Relaxed structures from a DFT study of Sn on Si's site at the Si core of the basal 30° Shockley partial in SiC (P63mc)

They can include metastable forms and reference structures, such as a clean host or a free molecule. Learned potentials proposed many of the starting structures, and made any amorphous part.

The defect in the dipole's cell (C448Si447Sn, charge -2), relaxed in r2SCAN:
896
Lattice="19.1785 -20.1684 -0.681 18.2296 20.1684 0.7312 0 0 12.3107" pbc="T T T"
Si 20.811 -2.199 0.13
C 15.423 -0.332 0.061
C 17.267 -17.956 0.197
Si 20.832 -17.332 0.2
C 20.896 -5.355 0.238
Si 19.103 -4.728 0.225
C 19.052 -2.834 0.155
C 24.393 -2.802 0.19
Si 15.498 -2.219 0.178
Si 26.153 -2.142 0.191
C 15.551 -15.432 0.29
C 20.883 -15.44 0.252
Si 19.112 -14.808 0.263
C 19.139 -12.913 0.292
C 24.501 -12.93 0.314
Si 15.585 -12.285 0.327
Si 20.925 -12.291 0.292
C 15.594 -10.404 0.325
C 20.931 -10.399 0.302
Si 17.37 -9.771 0.301
Si 22.714 -9.767 0.322
C 17.365 -7.881 0.281
C 22.705 -7.864 0.314
Si 15.585 -7.259 0.295
Si 20.917 -7.245 0.28
C 15.571 -5.379 0.265
Si 13.787 -4.757 0.303
Si 24.461 -4.701 0.275
C 13.762 -2.872 0.255
C 13.806 -12.898 0.368
C 10.258 -10.388 0.43
C 26.288 -10.408 0.383
Si 12.038 -9.77 0.376
Si 28.072 -9.775 0.448
C 12.036 -7.895 0.355
Si 10.253 -7.285 0.415
Si 26.28 -7.224 0.39
C 10.251 -5.428 0.416
C 26.269 -5.316 0.357
Si 10.268 -2.321 0.351
C 28.066 -7.858 0.473
Si 8.487 -4.774 0.504
C 31.687 -5.367 0.599
Si 29.916 -4.72 0.57
C 8.492 -2.901 0.552
C 3.213 -2.845 0.669
Si 4.994 -2.216 0.657
Si 31.794 -2.195 0.725
C 5.034 -0.325 0.747
Si 8.689 0.214 0.669
C 30.041 -2.855 0.757
Si 3.307 0.313 0.778
Si 35.421 0.321 0.845
C 31.887 -0.292 0.851
Si 30.162 0.39 0.939
C 3.415 2.205 0.878
Si 7.055 2.771 0.948
C 8.849 2.105 1.003
C 30.212 2.276 1.046
Si 33.74 2.848 0.968
C 7.09 4.679 1
Si 5.307 5.33 0.968
Si 7.114 7.851 1.041
Si 10.7 5.286 1.123
Si 32.019 5.384 1.075
C 10.692 7.208 1.123
Si 28.481 2.991 1.157
C 12.505 4.688 1.249
C 28.492 4.842 1.171
Si 26.709 5.431 1.244
C 26.708 7.304 1.235
Si 12.474 7.844 1.204
Si 28.488 7.912 1.176
C 12.467 9.75 1.214
Si 24.929 10.406 1.231
C 24.931 12.283 1.227
Si 12.48 12.91 1.248
C 25 2.257 1.319
Si 12.533 2.786 1.34
C 23.183 4.756 1.323
Si 16.075 5.344 1.325
Si 21.404 5.374 1.343
C 16.055 7.243 1.282
C 21.385 7.266 1.31
Si 17.828 7.873 1.304
Si 23.154 7.902 1.286
C 17.821 9.763 1.293
C 23.151 9.779 1.268
Si 14.252 10.382 1.261
Si 19.599 10.399 1.294
C 14.259 12.283 1.282
C 19.607 12.292 1.303
Si 17.832 12.913 1.311
Si 23.163 12.914 1.273
C 17.856 14.803 1.343
C 23.174 14.792 1.305
Si 16.087 15.436 1.342
Si 21.414 15.433 1.341
Si 25.074 0.356 1.437
C 14.357 2.19 1.409
C 19.71 2.216 1.426
Si 17.917 2.834 1.424
Si 23.223 2.868 1.373
C 17.868 4.725 1.356
C 16.135 17.332 1.405
Si 17.926 17.963 1.422
C 23.344 -0.295 1.525
Si 19.804 0.32 1.533
C 17.997 19.859 1.503
C 12.748 -0.353 1.624
C 18.059 -0.32 1.573
Si 14.482 0.291 1.568
C 19.927 -17.958 1.725
Si 18.167 -17.328 1.744
C 16.393 -2.844 1.728
C 21.719 -2.824 1.695
Si 18.144 -2.208 1.682
Si 23.482 -2.181 1.691
C 18.213 -15.438 1.797
Si 16.447 -14.803 1.828
Si 21.792 -14.816 1.8
C 21.817 -12.916 1.829
Si 18.251 -12.289 1.836
C 18.26 -10.401 1.84
Si 20.038 -9.768 1.837
C 14.702 -7.886 1.844
C 20.03 -7.873 1.821
Si 18.246 -7.251 1.813
C 18.225 -5.365 1.776
C 23.576 -5.339 1.816
Si 16.437 -4.735 1.789
Si 21.776 -4.719 1.772
C 27.213 -2.725 1.798
Si 12.842 -2.237 1.781
C 16.47 -12.911 1.857
Si 12.925 -12.267 1.918
Si 23.608 -12.3 1.851
C 12.929 -10.394 1.908
C 23.609 -10.401 1.867
Si 14.705 -9.769 1.867
Si 25.393 -9.769 1.913
C 25.385 -7.856 1.918
Si 12.921 -7.267 1.88
Si 23.595 -7.236 1.858
C 12.914 -5.398 1.86
Si 11.137 -4.775 1.927
Si 27.192 -4.664 1.894
C 11.12 -2.911 1.905
Si 9.366 -9.764 1.979
C 9.365 -7.893 1.966
Si 7.594 -7.264 2.026
Si 28.964 -7.237 2.035
C 7.599 -5.396 2.05
C 28.973 -5.335 2.056
Si 5.842 -4.743 2.109
Si 7.648 -2.233 2.128
Si 32.593 -4.726 2.165
C 5.862 -2.859 2.167
Si 2.353 -2.207 2.223
Si 29.072 -2.161 2.185
C 7.697 -0.355 2.203
C 32.666 -2.828 2.251
Si 34.451 -2.202 2.28
C 2.414 -0.313 2.304
Si 0.667 0.318 2.324
Si 5.976 0.289 2.281
C 34.524 -0.305 2.375
Si 32.769 0.333 2.413
Si 27.634 0.56 2.36
Si 4.342 2.821 2.435
C 29.276 -0.283 2.463
C 6.109 2.18 2.45
C 32.847 2.224 2.505
C 4.389 4.716 2.49
Si 9.799 2.704 2.619
Si 31.099 2.88 2.581
C 9.796 4.642 2.626
C 31.128 4.763 2.624
Si 8.007 5.296 2.562
C 8.009 7.216 2.585
C 27.621 2.379 2.718
Si 29.372 5.43 2.702
C 29.378 7.303 2.708
Si 9.794 7.839 2.652
C 9.788 9.751 2.677
Si 11.571 10.384 2.745
Si 25.852 2.924 2.83
C 25.828 4.796 2.801
Si 13.392 5.321 2.798
Si 24.054 5.402 2.846
C 13.377 7.228 2.759
C 18.723 7.255 2.85
C 24.044 7.285 2.822
Si 15.154 7.86 2.81
Si 20.494 7.885 2.847
Si 25.818 7.911 2.78
C 15.147 9.755 2.807
C 20.489 9.771 2.831
C 25.817 9.782 2.762
Si 16.928 10.391 2.83
Si 22.265 10.407 2.812
C 11.571 12.294 2.771
C 16.936 12.288 2.844
C 22.271 12.293 2.815
Si 15.158 12.91 2.832
Si 20.5 12.917 2.843
C 11.639 2.161 2.873
C 22.358 2.232 2.93
Si 15.234 2.816 2.946
C 15.192 4.711 2.865
C 20.529 4.737 2.893
Si 18.744 5.359 2.888
C 15.186 14.803 2.866
C 20.52 14.802 2.875
Si 18.755 15.436 2.892
C 26.055 -0.248 2.989
Si 22.445 0.337 3.044
C 17.04 2.206 2.972
Si 20.576 2.848 2.951
C 18.797 17.33 2.951
C 15.393 -0.33 3.134
C 20.702 -0.311 3.089
Si 11.793 0.257 3.14
Si 17.138 0.309 3.09
C 19.047 -2.834 3.235
Si 20.806 -2.199 3.21
C 17.269 -17.955 3.275
Si 20.837 -17.334 3.276
C 20.885 -15.442 3.329
Si 19.114 -14.809 3.34
C 15.561 -5.372 3.342
C 20.893 -5.356 3.317
Si 19.1 -4.728 3.304
Si 24.477 -4.693 3.349
C 13.734 -2.857 3.329
C 24.447 -2.789 3.253
Si 15.478 -2.216 3.255
Si 26.237 -2.121 3.267
C 10.206 -0.479 3.275
C 15.553 -15.431 3.368
C 13.808 -12.897 3.446
C 19.14 -12.913 3.369
C 24.499 -12.928 3.392
Si 15.586 -12.283 3.404
Si 20.926 -12.292 3.369
C 15.593 -10.401 3.402
C 20.931 -10.4 3.379
Si 17.368 -9.769 3.378
Si 22.713 -9.768 3.399
C 12.034 -7.886 3.432
C 17.361 -7.878 3.358
C 22.703 -7.866 3.391
Si 15.579 -7.254 3.373
Si 20.916 -7.246 3.359
C 26.281 -5.304 3.427
Si 13.775 -4.743 3.38
C 10.258 -10.384 3.508
C 26.287 -10.41 3.46
Si 12.037 -9.763 3.453
Si 28.071 -9.779 3.527
Si 10.256 -7.264 3.49
Si 26.284 -7.219 3.464
C 10.255 -5.399 3.49
Si 10.239 -2.25 3.467
C 28.065 -7.865 3.552
Si 8.486 -4.761 3.583
Si 29.895 -4.704 3.628
C 8.481 -2.9 3.636
C 31.675 -5.353 3.675
C 3.224 -2.843 3.745
C 29.943 -2.805 3.72
Si 5.011 -2.215 3.73
Si 31.759 -2.188 3.785
C 5.071 -0.324 3.815
Si 8.667 0.237 3.781
C 31.861 -0.292 3.941
Si 3.33 0.311 3.85
Si 35.426 0.323 3.923
Si 30.105 0.358 4.016
C 3.422 2.203 3.954
Si 7.052 2.783 4.025
Si 33.742 2.849 4.046
Si 5.305 5.334 4.045
C 8.828 2.129 4.086
C 30.207 2.247 4.118
C 7.084 4.688 4.077
Si 7.113 7.85 4.118
Si 28.477 2.935 4.24
Si 10.698 5.284 4.199
Si 32.021 5.384 4.154
C 10.691 7.207 4.2
C 12.503 4.687 4.33
C 28.488 4.809 4.251
Si 26.713 5.421 4.322
C 26.711 7.299 4.312
Si 12.473 7.843 4.283
Si 28.488 7.916 4.255
C 12.467 9.749 4.293
C 23.152 9.779 4.345
Si 14.25 10.384 4.339
Si 24.93 10.409 4.308
C 24.933 12.287 4.304
Si 12.474 12.918 4.325
C 25 2.262 4.392
Si 12.527 2.781 4.42
Si 23.225 2.868 4.447
C 17.866 4.725 4.434
C 23.184 4.756 4.4
Si 16.073 5.343 4.403
Si 21.405 5.374 4.419
C 16.054 7.243 4.36
C 21.386 7.266 4.387
Si 17.828 7.873 4.382
Si 23.155 7.901 4.363
C 17.821 9.763 4.371
Si 19.599 10.399 4.372
C 14.255 12.288 4.36
C 19.607 12.292 4.381
Si 17.833 12.913 4.389
Si 23.165 12.917 4.35
C 17.858 14.802 4.421
C 23.179 14.796 4.381
Si 16.09 15.436 4.42
Si 21.419 15.435 4.418
Si 25.112 0.369 4.497
C 14.355 2.192 4.492
C 19.707 2.216 4.504
Si 17.913 2.833 4.502
C 16.147 17.331 4.487
Si 17.933 17.963 4.503
C 18.046 -0.32 4.647
C 23.364 -0.289 4.583
Si 19.794 0.32 4.609
C 18.002 19.859 4.582
C 12.753 -0.342 4.731
Si 14.472 0.293 4.661
C 19.931 -17.959 4.802
Si 18.17 -17.329 4.822
Si 21.781 -4.718 4.845
C 16.381 -2.842 4.802
C 21.733 -2.821 4.763
Si 18.134 -2.208 4.757
Si 23.503 -2.176 4.754
C 18.215 -15.439 4.874
Si 16.448 -14.802 4.905
Si 21.792 -14.816 4.878
C 16.471 -12.91 4.934
C 21.816 -12.916 4.907
Si 18.252 -12.288 4.913
Si 23.607 -12.299 4.928
C 18.259 -10.401 4.916
C 23.609 -10.4 4.944
Si 14.704 -9.766 4.944
Si 20.037 -9.769 4.914
C 14.699 -7.882 4.922
C 20.028 -7.873 4.898
Si 18.243 -7.25 4.891
Si 23.596 -7.235 4.931
C 12.908 -5.39 4.939
C 18.22 -5.364 4.853
C 23.581 -5.339 4.886
Si 16.431 -4.733 4.865
C 27.198 -2.734 4.886
Si 12.827 -2.222 4.871
Si 12.925 -12.265 4.993
C 12.928 -10.391 4.984
Si 25.394 -9.768 4.988
C 9.368 -7.883 5.041
C 25.386 -7.853 4.991
Si 12.919 -7.259 4.958
Si 11.131 -4.754 5.018
Si 27.188 -4.664 4.974
C 11.103 -2.898 5.021
Si 9.368 -9.759 5.055
Si 7.595 -7.261 5.104
Si 28.964 -7.235 5.108
C 7.601 -5.394 5.13
C 28.972 -5.33 5.125
Si 5.845 -4.74 5.188
Si 32.589 -4.726 5.238
C 5.865 -2.857 5.25
Si 7.65 -2.226 5.21
Si 29.024 -2.148 5.223
C 32.647 -2.83 5.308
Si 2.363 -2.207 5.3
Si 34.444 -2.202 5.348
C 7.703 -0.346 5.313
C 2.43 -0.312 5.379
C 34.528 -0.306 5.447
Si 0.676 0.318 5.401
Si 5.987 0.293 5.37
C 29.162 -0.261 5.525
Si 32.776 0.332 5.479
C 6.106 2.186 5.529
Si 4.342 2.822 5.512
C 32.849 2.222 5.58
Si 31.098 2.868 5.648
C 4.388 4.717 5.568
Si 8.004 5.299 5.639
Si 9.786 2.711 5.696
C 9.793 4.645 5.705
C 31.128 4.756 5.697
C 8.008 7.217 5.663
Si 9.794 7.838 5.73
C 27.592 2.374 5.787
Si 29.373 5.427 5.769
C 13.376 7.226 5.838
C 29.379 7.301 5.781
C 9.788 9.748 5.755
C 25.819 9.783 5.838
Si 11.57 10.384 5.822
C 11.57 12.295 5.849
Si 25.838 2.931 5.903
C 15.191 4.71 5.945
C 25.823 4.8 5.88
Si 13.389 5.317 5.878
Si 24.052 5.404 5.923
C 18.724 7.255 5.926
C 24.044 7.287 5.9
Si 15.153 7.859 5.887
Si 20.495 7.885 5.924
Si 25.819 7.911 5.856
C 15.146 9.756 5.884
C 20.489 9.771 5.909
Si 16.927 10.391 5.907
Si 22.266 10.407 5.889
C 16.935 12.289 5.921
C 22.272 12.294 5.892
Si 15.156 12.911 5.909
Si 20.502 12.918 5.92
C 15.184 14.804 5.941
C 25.949 -0.286 6.045
C 11.624 2.155 5.953
C 22.362 2.23 6.006
Si 15.231 2.814 6.026
Si 20.579 2.847 6.027
C 20.531 4.736 5.969
Si 18.746 5.359 5.965
C 20.523 14.803 5.952
Si 18.759 15.437 5.969
C 18.806 17.33 6.029
Si 22.455 0.335 6.109
Si 27.589 0.555 6.147
C 17.039 2.206 6.052
C 15.396 -0.331 6.22
C 20.709 -0.312 6.158
Si 17.138 0.309 6.171
C 19.049 -2.835 6.304
C 24.428 -2.804 6.331
Si 15.476 -2.216 6.335
Si 20.808 -2.2 6.278
Si 26.205 -2.142 6.34
Si 11.784 0.253 6.258
C 17.269 -17.956 6.351
Si 20.838 -17.334 6.354
C 15.553 -15.431 6.444
C 20.885 -15.442 6.407
Si 19.115 -14.809 6.418
C 19.14 -12.913 6.447
Si 20.925 -12.292 6.447
C 17.361 -7.878 6.436
Si 20.916 -7.246 6.434
C 15.56 -5.373 6.42
C 20.894 -5.356 6.39
Si 19.101 -4.728 6.377
Si 24.47 -4.702 6.425
C 13.733 -2.859 6.412
C 13.807 -12.897 6.52
C 24.497 -12.926 6.47
Si 15.586 -12.282 6.48
C 15.593 -10.4 6.478
C 20.931 -10.4 6.456
C 26.287 -10.411 6.536
Si 12.037 -9.764 6.53
Si 17.368 -9.769 6.456
Si 22.713 -9.767 6.476
C 12.034 -7.886 6.51
C 22.703 -7.866 6.466
Si 15.579 -7.254 6.451
Si 26.283 -7.222 6.54
C 26.277 -5.307 6.504
Si 13.774 -4.743 6.458
C 10.258 -10.386 6.583
Si 28.07 -9.78 6.603
C 28.064 -7.867 6.626
Si 10.256 -7.263 6.569
C 10.255 -5.397 6.578
Si 10.241 -2.247 6.613
Si 8.486 -4.762 6.664
Si 29.895 -4.707 6.69
C 8.482 -2.898 6.725
C 29.943 -2.807 6.734
C 10.243 -0.466 6.712
C 31.676 -5.354 6.751
C 3.226 -2.842 6.826
Si 5.013 -2.215 6.81
Si 31.761 -2.196 6.845
C 5.082 -0.323 6.903
Si 3.336 0.311 6.932
Si 8.658 0.251 6.89
C 31.879 -0.299 6.999
Si 35.423 0.322 6.998
C 3.423 2.203 7.033
Si 30.142 0.345 7.077
Si 7.043 2.791 7.102
Si 33.742 2.848 7.121
Si 5.301 5.337 7.123
C 8.814 2.143 7.168
C 30.203 2.245 7.188
C 7.079 4.693 7.156
Si 32.02 5.385 7.226
Si 7.112 7.851 7.195
Si 28.48 2.973 7.306
C 28.491 4.829 7.324
Si 10.696 5.282 7.277
C 10.691 7.206 7.279
Si 28.488 7.913 7.33
C 12.499 4.677 7.411
Si 26.711 5.425 7.399
C 16.055 7.243 7.437
C 26.71 7.301 7.389
Si 12.473 7.843 7.36
Si 23.155 7.901 7.441
C 12.466 9.748 7.37
C 17.821 9.764 7.448
C 23.152 9.779 7.423
Si 14.25 10.384 7.416
Si 19.599 10.399 7.449
Si 24.929 10.408 7.384
C 14.256 12.287 7.437
C 24.932 12.286 7.38
Si 12.474 12.917 7.403
Si 23.165 12.917 7.427
C 25 2.252 7.472
Si 12.517 2.767 7.498
Si 23.224 2.866 7.526
C 17.869 4.725 7.511
C 23.184 4.754 7.478
Si 16.076 5.344 7.479
Si 21.405 5.374 7.497
C 21.387 7.265 7.465
Si 17.829 7.873 7.458
C 19.607 12.292 7.457
Si 17.833 12.913 7.465
C 17.858 14.803 7.497
C 23.18 14.796 7.459
Si 16.09 15.436 7.495
Si 21.419 15.436 7.496
Si 25.069 0.351 7.588
C 14.35 2.185 7.573
C 19.711 2.216 7.58
Si 17.918 2.834 7.577
C 16.145 17.332 7.556
Si 17.933 17.963 7.575
C 18.062 -0.321 7.719
C 23.34 -0.299 7.674
Si 19.805 0.32 7.682
C 18.001 19.859 7.656
C 21.717 -2.826 7.836
Si 18.144 -2.209 7.831
Si 23.48 -2.186 7.827
C 12.757 -0.362 7.847
Si 14.484 0.285 7.753
C 19.928 -17.959 7.88
Si 18.168 -17.328 7.899
C 18.225 -5.365 7.929
Si 16.437 -4.736 7.94
Si 21.775 -4.721 7.921
C 16.394 -2.847 7.875
C 18.214 -15.438 7.952
Si 16.447 -14.803 7.982
Si 21.791 -14.816 7.956
C 16.47 -12.911 8.011
C 21.815 -12.916 7.985
Si 18.252 -12.289 7.99
Si 23.605 -12.299 8.006
C 18.26 -10.402 7.993
C 23.607 -10.4 8.022
Si 14.705 -9.769 8.021
Si 20.038 -9.769 7.991
C 14.701 -7.885 8
C 20.03 -7.873 7.975
Si 12.92 -7.266 8.036
Si 18.246 -7.251 7.967
Si 23.594 -7.239 8.008
C 12.911 -5.396 8.019
C 23.575 -5.343 7.962
Si 27.188 -4.67 8.048
C 27.202 -2.73 7.96
Si 12.842 -2.235 7.962
Si 12.925 -12.268 8.07
C 12.929 -10.394 8.061
Si 9.366 -9.765 8.13
Si 25.392 -9.771 8.064
C 9.365 -7.894 8.115
C 25.383 -7.86 8.065
Si 11.133 -4.771 8.111
C 11.109 -2.903 8.144
Si 7.593 -7.266 8.18
Si 28.964 -7.241 8.18
C 7.598 -5.399 8.207
C 28.972 -5.341 8.19
Si 5.843 -4.743 8.268
Si 32.592 -4.73 8.313
C 5.865 -2.856 8.333
Si 7.651 -2.238 8.294
Si 29.062 -2.171 8.26
C 32.662 -2.83 8.371
Si 2.356 -2.207 8.376
Si 34.448 -2.203 8.418
C 7.725 -0.351 8.422
C 2.42 -0.312 8.452
C 34.52 -0.306 8.524
Si 0.67 0.318 8.475
Si 5.988 0.292 8.465
Si 27.631 0.544 8.509
C 29.272 -0.298 8.629
Si 32.764 0.331 8.562
C 6.106 2.185 8.611
Si 4.339 2.822 8.592
C 4.387 4.717 8.647
C 32.846 2.223 8.655
Si 31.099 2.881 8.72
Si 8.001 5.301 8.717
C 8.007 7.219 8.741
Si 9.771 2.714 8.772
C 9.79 4.644 8.786
C 31.129 4.764 8.769
Si 9.794 7.839 8.808
C 9.787 9.75 8.833
C 27.62 2.365 8.87
Si 29.371 5.427 8.852
C 13.377 7.226 8.914
C 29.377 7.301 8.86
Si 25.818 7.91 8.934
C 25.817 9.781 8.915
Si 11.571 10.383 8.899
C 11.571 12.292 8.925
C 11.603 2.126 9.038
Si 25.852 2.919 8.983
C 15.195 4.711 9.02
C 20.53 4.736 9.047
C 25.829 4.792 8.956
Si 13.393 5.318 8.95
Si 18.746 5.359 9.042
Si 24.055 5.4 9.001
C 18.724 7.255 9.004
C 24.045 7.284 8.977
Si 15.155 7.859 8.964
Si 20.495 7.885 9.001
C 15.147 9.754 8.96
C 20.489 9.771 8.986
Si 16.928 10.39 8.984
Si 22.265 10.407 8.966
C 16.936 12.288 8.998
C 22.271 12.293 8.969
Si 15.158 12.909 8.986
Si 20.501 12.917 8.997
C 15.186 14.802 9.017
C 20.521 14.802 9.029
Si 18.756 15.436 9.046
C 26.044 -0.256 9.141
C 17.048 2.206 9.127
C 22.36 2.23 9.084
Si 15.239 2.817 9.098
Si 20.579 2.847 9.105
C 18.799 17.33 9.105
C 20.704 -0.312 9.241
Si 17.164 0.31 9.242
Si 22.446 0.334 9.196
C 15.438 -0.336 9.287
C 17.267 -17.956 9.428
Si 20.833 -17.333 9.432
C 19.05 -2.835 9.384
C 24.407 -2.797 9.39
Si 15.5 -2.222 9.408
Si 20.808 -2.2 9.358
Si 26.178 -2.137 9.399
Si 11.768 0.223 9.382
C 15.552 -15.431 9.521
C 20.883 -15.441 9.486
Si 19.113 -14.809 9.496
C 19.139 -12.913 9.525
C 24.498 -12.926 9.548
Si 20.925 -12.291 9.525
C 20.931 -10.4 9.534
Si 17.37 -9.771 9.533
C 17.366 -7.881 9.513
C 22.704 -7.866 9.546
Si 15.585 -7.26 9.528
Si 20.917 -7.246 9.513
C 15.571 -5.38 9.497
C 20.895 -5.356 9.47
Si 13.789 -4.759 9.535
Si 19.102 -4.729 9.456
Si 24.465 -4.7 9.496
C 13.764 -2.877 9.484
C 13.807 -12.898 9.598
Si 15.586 -12.284 9.558
C 15.594 -10.404 9.555
C 26.287 -10.408 9.615
Si 12.038 -9.77 9.607
Si 22.713 -9.768 9.555
C 12.036 -7.895 9.587
Si 10.253 -7.286 9.644
Si 26.279 -7.23 9.612
C 26.268 -5.327 9.568
C 10.257 -10.387 9.661
Si 28.072 -9.776 9.682
C 28.066 -7.86 9.706
C 10.249 -5.429 9.652
Si 8.482 -4.783 9.744
Si 29.911 -4.739 9.747
C 30.021 -2.877 9.695
Si 10.241 -2.323 9.745
C 31.688 -5.373 9.827
C 8.475 -2.915 9.81
C 3.216 -2.844 9.902
Si 4.998 -2.216 9.888
Si 31.774 -2.197 9.905
C 5.053 -0.323 9.975
Si 8.58 0.249 10.021
Si 3.316 0.312 10.005
C 31.858 -0.294 10.093
Si 35.423 0.321 10.074
C 3.417 2.205 10.111
Si 30.117 0.401 10.161
C 8.809 2.133 10.249
Si 7.035 2.794 10.185
Si 33.74 2.849 10.198
C 7.08 4.693 10.235
Si 5.3 5.338 10.201
C 10.214 -0.517 10.307
C 30.215 2.277 10.259
Si 32.02 5.384 10.304
Si 7.113 7.852 10.274
Si 28.474 2.941 10.391
C 28.486 4.813 10.403
Si 10.699 5.284 10.352
C 10.692 7.207 10.356
Si 12.474 7.844 10.437
Si 28.487 7.914 10.407
C 12.467 9.749 10.448
C 25 2.264 10.549
C 12.504 4.68 10.48
Si 26.711 5.423 10.476
C 16.055 7.243 10.514
C 21.385 7.266 10.542
C 26.709 7.3 10.466
Si 17.829 7.873 10.536
Si 23.154 7.901 10.517
C 17.821 9.763 10.525
C 23.151 9.779 10.5
Si 14.252 10.381 10.494
Si 19.599 10.399 10.526
Si 24.929 10.406 10.462
C 14.26 12.281 10.515
C 19.607 12.292 10.535
C 24.931 12.284 10.458
Si 12.481 12.907 10.479
Si 17.832 12.913 10.543
Si 23.163 12.914 10.504
C 23.175 14.793 10.535
C 14.363 2.187 10.641
Si 12.532 2.776 10.566
Si 23.224 2.867 10.602
C 17.869 4.725 10.589
C 23.183 4.756 10.555
Si 16.076 5.344 10.557
Si 21.404 5.374 10.574
C 17.857 14.803 10.575
Si 16.087 15.435 10.573
Si 21.415 15.434 10.573
C 16.137 17.331 10.635
C 23.362 -0.29 10.739
Si 25.111 0.37 10.652
C 19.712 2.216 10.659
Si 17.919 2.834 10.656
Si 17.927 17.963 10.654
C 17.998 19.859 10.732
C 18.064 -0.321 10.804
Si 14.536 0.288 10.798
Si 19.806 0.32 10.765
C 21.723 -2.822 10.918
Si 18.148 -2.209 10.912
Si 23.488 -2.177 10.906
C 12.845 -0.372 10.868
C 19.925 -17.958 10.958
Si 18.165 -17.328 10.977
C 18.212 -15.438 11.03
Si 21.79 -14.814 11.034
Si 18.247 -7.252 11.046
C 18.227 -5.366 11.008
C 23.578 -5.338 11.042
Si 16.44 -4.737 11.02
Si 21.778 -4.718 11.001
C 16.399 -2.847 10.957
C 26.992 -2.803 11.004
Si 12.876 -2.262 11.022
Si 16.446 -14.803 11.061
C 16.469 -12.911 11.09
C 21.815 -12.915 11.063
Si 12.925 -12.268 11.148
Si 18.251 -12.289 11.069
Si 23.607 -12.299 11.085
C 12.93 -10.396 11.14
C 18.26 -10.402 11.072
C 23.608 -10.4 11.101
Si 14.709 -9.774 11.099
Si 20.038 -9.769 11.07
Si 25.393 -9.768 11.145
C 14.709 -7.895 11.077
C 20.031 -7.874 11.054
C 25.386 -7.855 11.148
Si 12.931 -7.284 11.114
Si 23.596 -7.236 11.087
C 12.933 -5.425 11.094
Si 27.145 -4.694 11.119
Si 9.366 -9.768 11.21
C 9.364 -7.897 11.197
Si 11.156 -4.836 11.172
C 11.171 -3.013 11.174
Si 7.592 -7.27 11.26
Si 28.965 -7.224 11.264
C 7.593 -5.402 11.287
C 28.972 -5.302 11.279
Si 5.835 -4.749 11.345
Si 32.587 -4.732 11.392
C 5.845 -2.866 11.408
Si 7.614 -2.242 11.37
Sn 28.984 -2.143 11.377
C 32.636 -2.831 11.46
Si 2.351 -2.207 11.455
Si 34.438 -2.204 11.501
C 7.619 -0.356 11.492
C 2.413 -0.312 11.532
Si 5.931 0.297 11.544
C 34.527 -0.307 11.601
Si 0.665 0.318 11.554
Si 32.776 0.331 11.634
C 29.188 -0.069 11.706
C 6.096 2.186 11.689
C 32.847 2.223 11.734
Si 4.333 2.827 11.672
C 4.385 4.72 11.725
Si 9.798 2.717 11.848
Si 31.101 2.88 11.802
Si 8.005 5.298 11.795
C 8.009 7.217 11.818
C 27.582 2.412 11.948
C 9.798 4.644 11.86
C 31.128 4.764 11.851
Si 29.372 5.431 11.923
C 29.377 7.304 11.936
Si 9.795 7.839 11.886
C 9.788 9.75 11.911
C 25.817 4.812 12.035
Si 13.393 5.319 12.028
C 13.377 7.226 11.99
Si 15.155 7.858 12.042
Si 25.817 7.91 12.011
C 15.147 9.753 12.039
C 25.816 9.781 11.993
Si 11.57 10.385 11.977
Si 22.265 10.406 12.044
C 11.57 12.297 12.004
C 22.271 12.292 12.047
C 10.251 -0.525 12.062
C 11.645 2.148 12.102
Si 25.83 2.947 12.06
C 15.194 4.711 12.097
C 20.531 4.737 12.125
Si 18.746 5.359 12.121
Si 24.047 5.409 12.079
C 18.724 7.255 12.082
C 24.04 7.29 12.055
Si 20.495 7.885 12.079
C 20.489 9.771 12.064
Si 16.928 10.39 12.062
C 16.936 12.288 12.077
Si 15.158 12.909 12.064
Si 20.5 12.917 12.075
C 15.184 14.803 12.097
C 20.519 14.801 12.107
Si 18.754 15.436 12.124
C 25.955 -0.279 12.2
C 17.045 2.206 12.205
C 22.364 2.231 12.163
Si 15.239 2.817 12.176
Si 20.58 2.847 12.184
C 18.795 17.329 12.183
C 20.712 -0.311 12.32
Si 11.883 0.25 12.333
Si 17.157 0.31 12.327
Si 22.457 0.336 12.268
Si 27.578 0.607 12.322
